Relaxed structures: P63/mmc Sr(0001) on Pmmn Cu3Sn(001)

6 cells of Sr(0001) on 4 of Cu3Sn(001), with [11-20] along [100]; the film is strained by +0.1% and −1.7% in the plane and +0.2% along its normal. The learned potential PET-MAD placed the film on the substrate, for up to three pairs of terminations. DFT then relaxed up to 6 Å on each side of the interface, with the rest of the substrate held and the rest of the film rigid, and the same atoms of each slab alone.

The interface (Cu72Sn24Sr24), relaxed in r2SCAN+rVV10:
120
Lattice="4.282 0 0 0 21.8378 0 0 0 40.32" pbc="T T F"
Sn 2.14 0.001 7.415
Sn 2.14 5.46 7.415
Sn 2.14 10.92 7.415
Sn 2.14 16.379 7.415
Cu 2.141 2.728 7.818
Cu 2.141 8.188 7.818
Cu 2.141 13.647 7.818
Cu 2.141 19.107 7.818
Cu 0.002 1.388 8.338
Cu 0 4.071 8.341
Cu 0.002 6.847 8.338
Cu 0 9.53 8.341
Cu 0.002 12.307 8.338
Cu 0 14.99 8.341
Cu 0.002 17.766 8.338
Cu 0 20.449 8.341
Cu 2.141 1.312 9.862
Cu 2.141 4.147 9.861
Cu 2.141 6.771 9.862
Cu 2.141 9.606 9.861
Cu 2.141 12.231 9.862
Cu 2.141 15.066 9.861
Cu 2.141 17.69 9.862
Cu 2.141 20.525 9.861
Cu 4.281 0.001 10.483
Cu 4.281 5.46 10.483
Cu 4.281 10.92 10.483
Cu 4.281 16.379 10.483
Sn 0.002 2.73 10.716
Sn 0.002 8.189 10.716
Sn 0.002 13.649 10.716
Sn 0.002 19.108 10.716
Sn 2.141 0 12.22
Sn 2.141 5.46 12.22
Sn 2.141 10.919 12.22
Sn 2.141 16.378 12.22
Cu 2.141 2.73 12.406
Cu 2.141 8.189 12.406
Cu 2.141 13.649 12.406
Cu 2.141 19.108 12.406
Cu 0 1.378 13.098
Cu 0 4.081 13.098
Cu 0 6.838 13.098
Cu 0 9.541 13.098
Cu 0 12.297 13.098
Cu 0 15 13.098
Cu 0 17.757 13.098
Cu 0 20.459 13.098
Cu 2.141 1.351 14.584
Cu 2.141 4.108 14.584
Cu 2.141 6.811 14.584
Cu 2.141 9.568 14.584
Cu 2.141 12.27 14.584
Cu 2.141 15.027 14.584
Cu 2.141 17.73 14.584
Cu 2.141 20.486 14.584
Cu 4.281 0 15.216
Cu 0.001 10.919 15.216
Cu 0 5.46 15.277
Cu 0 16.378 15.277
Sn 4.281 2.7 15.431
Sn 0.001 8.219 15.431
Sn 0.001 13.619 15.431
Sn 4.281 19.138 15.432
Sn 2.138 -0.001 16.994
Sn 2.142 5.46 17.033
Sn 2.145 10.919 16.994
Sn 2.141 16.379 17.032
Cu 2.139 2.652 17.077
Cu 2.145 8.268 17.079
Cu 2.145 13.572 17.079
Cu 2.138 19.185 17.081
Cu 4.279 3.876 17.762
Cu 0.005 7.044 17.762
Cu 0.005 14.796 17.762
Cu 4.278 17.961 17.763
Cu 4.277 1.361 17.954
Cu 0.006 9.559 17.956
Cu 0.006 12.281 17.955
Cu 4.277 20.476 17.956
Cu 2.134 3.953 19.238
Cu 2.152 6.966 19.24
Cu 2.151 14.874 19.24
Cu 2.133 17.882 19.241
Cu 2.133 1.295 19.414
Cu 2.151 9.626 19.417
Cu 2.151 12.215 19.415
Cu 2.133 20.544 19.418
Cu 0.003 5.46 19.573
Cu 0.002 16.378 19.576
Cu 4.275 0 20.128
Cu 0.009 10.92 20.129
Sn 4.27 2.874 20.357
Sn 0.016 8.046 20.357
Sn 0.016 13.793 20.357
Sn 4.268 18.965 20.357
Sr 2.147 5.456 21.972
Sr 2.144 16.375 21.974
Sr 2.115 1.738 22.523
Sr 2.171 9.175 22.526
Sr 2.171 12.658 22.524
Sr 2.112 20.092 22.528
Sr 3.349 3.651 25.966
Sr 0.977 7.234 25.973
Sr 0.975 14.572 25.974
Sr 3.347 18.154 25.966
Sr 3.422 10.905 26.081
Sr 0.903 21.824 26.088
Sr 3.232 1.149 29.53
Sr 1.091 4.788 29.53
Sr 3.232 8.428 29.53
Sr 1.091 12.068 29.53
Sr 3.232 15.707 29.53
Sr 1.091 19.347 29.53
Sr 3.239 3.63 32.985
Sr 1.098 7.269 32.985
Sr 3.239 10.909 32.985
Sr 1.098 14.549 32.985
Sr 3.239 18.188 32.985
Sr 1.098 21.828 32.985

The strained slab of P63/mmc Sr(0001) alone (Sr24), relaxed in r2SCAN+rVV10:
24
Lattice="4.282 0 0 0 21.8378 0 0 0 24" pbc="T T F"
Sr 3.246 1.127 6.786
Sr 1.105 4.766 6.786
Sr 3.246 8.406 6.786
Sr 1.105 12.046 6.786
Sr 3.246 15.685 6.786
Sr 1.105 19.325 6.786
Sr 3.244 3.597 10.237
Sr 1.103 7.237 10.237
Sr 3.244 10.876 10.237
Sr 1.103 14.516 10.237
Sr 3.244 18.156 10.237
Sr 1.103 21.795 10.237
Sr 3.236 1.101 13.759
Sr 1.095 4.74 13.759
Sr 3.236 8.38 13.759
Sr 1.095 12.02 13.759
Sr 3.236 15.659 13.759
Sr 1.095 19.299 13.759
Sr 3.243 3.581 17.214
Sr 1.102 7.221 17.214
Sr 3.243 10.861 17.214
Sr 1.102 14.501 17.214
Sr 3.243 18.14 17.214
Sr 1.102 21.78 17.214
